Relaxed structures from a DFT study of SiClI adsorbed on Si-terminated CoSi2(111)

They can include metastable forms and reference structures, such as a clean host or a free molecule. Learned potentials proposed many of the starting structures, and made any amorphous part.

A slab (ClCo36ISi73), relaxed in rev-vdW-DF2 with the first 54 atoms held:
111
Lattice="11.3475 0 0 -5.6737 9.8272 0 0 0 27.5" pbc="T T F"
Si 0 2.184 6
Si 3.783 2.184 6
Si 7.565 2.184 6
Si -1.891 5.46 6
Si 1.891 5.46 6
Si 5.674 5.46 6
Si -3.782 8.735 6
Si 0 8.735 6
Si 3.783 8.735 6
Co 1.891 1.092 6.772
Co 5.674 1.092 6.772
Co 9.456 1.092 6.772
Co 0 4.368 6.772
Co 3.783 4.368 6.772
Co 7.565 4.368 6.772
Co -1.891 7.643 6.772
Co 1.891 7.643 6.772
Co 5.674 7.643 6.772
Si 0 0 7.544
Si 3.783 0 7.544
Si 7.565 0 7.544
Si -1.891 3.276 7.544
Si 1.891 3.276 7.544
Si 5.674 3.276 7.544
Si -3.783 6.552 7.544
Si 0 6.552 7.544
Si 3.783 6.552 7.544
Si 1.891 1.092 9.088
Si 5.674 1.092 9.088
Si 9.456 1.092 9.088
Si 0 4.368 9.088
Si 3.783 4.368 9.088
Si 7.565 4.368 9.088
Si -1.891 7.643 9.088
Si 1.891 7.643 9.088
Si 5.674 7.643 9.088
Co 0 0 9.861
Co 3.783 0 9.861
Co 7.565 0 9.861
Co -1.891 3.276 9.861
Co 1.891 3.276 9.861
Co 5.674 3.276 9.861
Co -3.783 6.552 9.861
Co 0 6.552 9.861
Co 3.783 6.552 9.861
Si 0 2.184 10.633
Si 3.783 2.184 10.633
Si 7.565 2.184 10.633
Si -1.891 5.46 10.633
Si 1.891 5.46 10.633
Si 5.674 5.46 10.633
Si -3.782 8.735 10.633
Si 0 8.735 10.633
Si 3.783 8.735 10.633
Si -1.858 3.26 12.192
Si 1.915 3.261 12.177
Si 5.699 3.26 12.188
Si -3.746 6.531 12.193
Si 0.029 6.53 12.192
Si 3.801 6.527 12.196
Si -5.643 9.823 12.196
Si -1.866 9.813 12.188
Si 1.92 9.81 12.186
Co 3.805 2.17 12.936
Co 7.59 2.169 12.933
Co -1.857 5.439 12.945
Co 5.703 5.445 12.931
Co -3.754 8.718 12.933
Co 0.024 8.72 12.933
Co 3.808 8.721 12.931
Co 0.03 2.181 12.961
Co 1.907 5.435 12.964
Si 1.915 1.08 13.708
Si 5.696 1.079 13.697
Si 9.48 1.083 13.704
Si 3.805 4.354 13.704
Si 7.587 4.354 13.71
Si -1.868 7.63 13.713
Si 1.911 7.628 13.7
Si 5.694 7.632 13.705
Si 0.019 4.356 13.761
Si 3.823 2.16 15.235
Si 7.567 2.169 15.237
Si 5.692 5.45 15.241
Si -3.762 8.726 15.244
Si 0.014 8.739 15.238
Si 3.798 8.728 15.245
Si 0.032 2.206 15.284
Si 1.883 5.418 15.289
Si -1.884 5.454 15.253
Co 1.912 1.085 16.007
Co 5.69 1.081 16.01
Co 9.473 1.089 16.001
Co 3.801 4.355 16
Co 7.578 4.366 16.019
Co -1.88 7.631 16.023
Co 1.903 7.629 15.993
Co 5.691 7.636 16.011
Co -0.044 4.386 16.175
Si 9.401 3.245 16.676
Si 5.688 3.271 16.685
Si 0.001 6.609 16.684
Si 3.802 6.55 16.658
Si 7.562 6.553 16.698
Si -5.665 9.815 16.664
Si -1.879 9.816 16.688
Si 1.908 9.818 16.681
Si 2.017 3.211 16.781
Si 0.436 4.092 18.319
Cl -0.396 2.683 19.614
I 1.2 5.878 19.879

A slab (ClCo36ISi73), relaxed in rev-vdW-DF2 with the first 54 atoms held:
111
Lattice="11.3475 0 0 -5.6737 9.8272 0 0 0 27.5" pbc="T T F"
Si 0 2.184 6
Si 3.783 2.184 6
Si 7.565 2.184 6
Si -1.891 5.46 6
Si 1.891 5.46 6
Si 5.674 5.46 6
Si -3.782 8.735 6
Si 0 8.735 6
Si 3.783 8.735 6
Co 1.891 1.092 6.772
Co 5.674 1.092 6.772
Co 9.456 1.092 6.772
Co 0 4.368 6.772
Co 3.783 4.368 6.772
Co 7.565 4.368 6.772
Co -1.891 7.643 6.772
Co 1.891 7.643 6.772
Co 5.674 7.643 6.772
Si 0 0 7.544
Si 3.783 0 7.544
Si 7.565 0 7.544
Si -1.891 3.276 7.544
Si 1.891 3.276 7.544
Si 5.674 3.276 7.544
Si -3.783 6.552 7.544
Si 0 6.552 7.544
Si 3.783 6.552 7.544
Si 1.891 1.092 9.088
Si 5.674 1.092 9.088
Si 9.456 1.092 9.088
Si 0 4.368 9.088
Si 3.783 4.368 9.088
Si 7.565 4.368 9.088
Si -1.891 7.643 9.088
Si 1.891 7.643 9.088
Si 5.674 7.643 9.088
Co 0 0 9.861
Co 3.783 0 9.861
Co 7.565 0 9.861
Co -1.891 3.276 9.861
Co 1.891 3.276 9.861
Co 5.674 3.276 9.861
Co -3.783 6.552 9.861
Co 0 6.552 9.861
Co 3.783 6.552 9.861
Si 0 2.184 10.633
Si 3.783 2.184 10.633
Si 7.565 2.184 10.633
Si -1.891 5.46 10.633
Si 1.891 5.46 10.633
Si 5.674 5.46 10.633
Si -3.782 8.735 10.633
Si 0 8.735 10.633
Si 3.783 8.735 10.633
Si -1.871 3.273 12.179
Si 1.911 3.262 12.18
Si 5.702 3.263 12.185
Si -3.755 6.538 12.185
Si 0.015 6.537 12.192
Si 3.809 6.547 12.183
Si -5.64 9.809 12.191
Si -1.867 9.81 12.188
Si 1.894 9.821 12.198
Co 0.019 2.169 12.931
Co 3.805 2.172 12.925
Co 5.695 5.449 12.927
Co 1.92 5.451 12.917
Co 3.798 8.734 12.927
Co 7.588 2.183 12.958
Co -1.875 5.458 12.97
Co -3.743 8.713 12.965
Co -0.001 8.714 12.971
Si 1.914 1.085 13.702
Si 5.69 1.088 13.715
Si 9.473 1.092 13.714
Si 0.023 4.357 13.688
Si 3.798 4.354 13.694
Si 7.579 4.364 13.726
Si 1.907 7.634 13.706
Si 5.686 7.639 13.696
Si -1.878 7.623 13.791
Si 0.04 2.165 15.224
Si 3.788 2.184 15.224
Si 1.933 5.442 15.208
Si 5.631 5.456 15.209
Si 3.78 8.759 15.229
Si 7.587 2.22 15.28
Si -1.889 5.413 15.272
Si -3.764 8.745 15.269
Si -0.009 8.717 15.289
Co 1.906 1.084 16.023
Co 5.689 1.085 16.019
Co 9.467 1.112 16.029
Co 0.028 4.35 15.978
Co 3.793 4.365 16.018
Co 1.914 7.647 16.015
Co 5.645 7.659 15.998
Co 7.511 4.401 16.106
Co -1.897 7.597 16.182
Si 0.112 6.494 16.62
Si 7.435 6.578 16.597
Si -0.005 0.009 16.676
Si 7.577 0.004 16.672
Si 3.799 0.061 16.681
Si 5.622 3.243 16.687
Si 1.91 3.276 16.686
Si 3.776 6.547 16.693
Si -1.758 3.225 16.823
Si 8.165 4.491 18.195
I -1.995 6.964 18.816
Cl 7.26 4.059 20.006
